Relaxed point defects in P (P-1)

Each is one defect in a periodic cell, named by the atoms that it adds and removes. Nearby atoms may have rearranged, and its site needn't be the most stable one. Unless it was free, the lattice is the bulk crystal's, which may come from another functional.

Si in place of one P atom (P47Si, charge +3), loosely relaxed in r2SCAN+rVV10:
48
Lattice="-10.9565 0.019 -0.0436 1.8294 1.1893 -10.7424 -3.4757 -10.5947 -0.0748" pbc="T T T"
P -7.059 -2.704 -10.761
P -11.506 -6.065 -10.728
P -4.915 -2.277 -10.609
P -4.751 -5.919 -10.26
P -9.894 -5.2 -9.514
P -6.472 -6.953 -9.33
P -10.519 -7.284 -9.207
P -2.873 -9.307 -8.945
P -4.384 -7.563 -8.795
P -5.774 -5.059 -8.486
P -1.824 -3.337 -8.546
P -3.392 -0.013 -8.445
P -7.261 -0.774 -7.997
P -1.894 -5.286 -7.615
P -8.175 -9.321 -7.36
Si -4.18 -6.034 -7.08
P -8.869 -1.962 -7.133
P -0.085 0.213 -7.094
P -3.285 -3.464 -6.962
P -2.25 -8.808 -6.899
P -6.034 -9.531 -6.78
P -6.779 -2.394 -6.598
P -1.215 -3.628 -6.384
P -3.915 -0.577 -6.368
P -7.755 -0.566 -5.874
P -5.979 -6.473 -5.295
P -10.327 -6.905 -5.233
P -3.501 -6.046 -4.775
P -9.314 -5.015 -4.85
P -8.325 -6.952 -4.456
P -5.204 -4.951 -3.925
P -0.617 0.306 -3.829
P -4.902 -7.152 -3.547
P -13.101 -9.502 -3.288
P -7.533 -10.013 -3.197
P -9.904 -6.236 -3.162
P -10.017 -1.049 -3.199
P -2.253 -2.829 -2.91
P -5.302 -1.202 -2.871
P -9.61 -9.831 -2.51
P -1.662 -4.883 -2.422
P -3.55 -10.363 -1.794
P -7.65 -3.823 -1.824
P -3.34 -3.945 -1.38
P -4.602 -0.089 -1.117
P -1.286 -3.272 -0.995
P -8.096 -1.98 -0.731
P -11.289 -7.908 -0.285
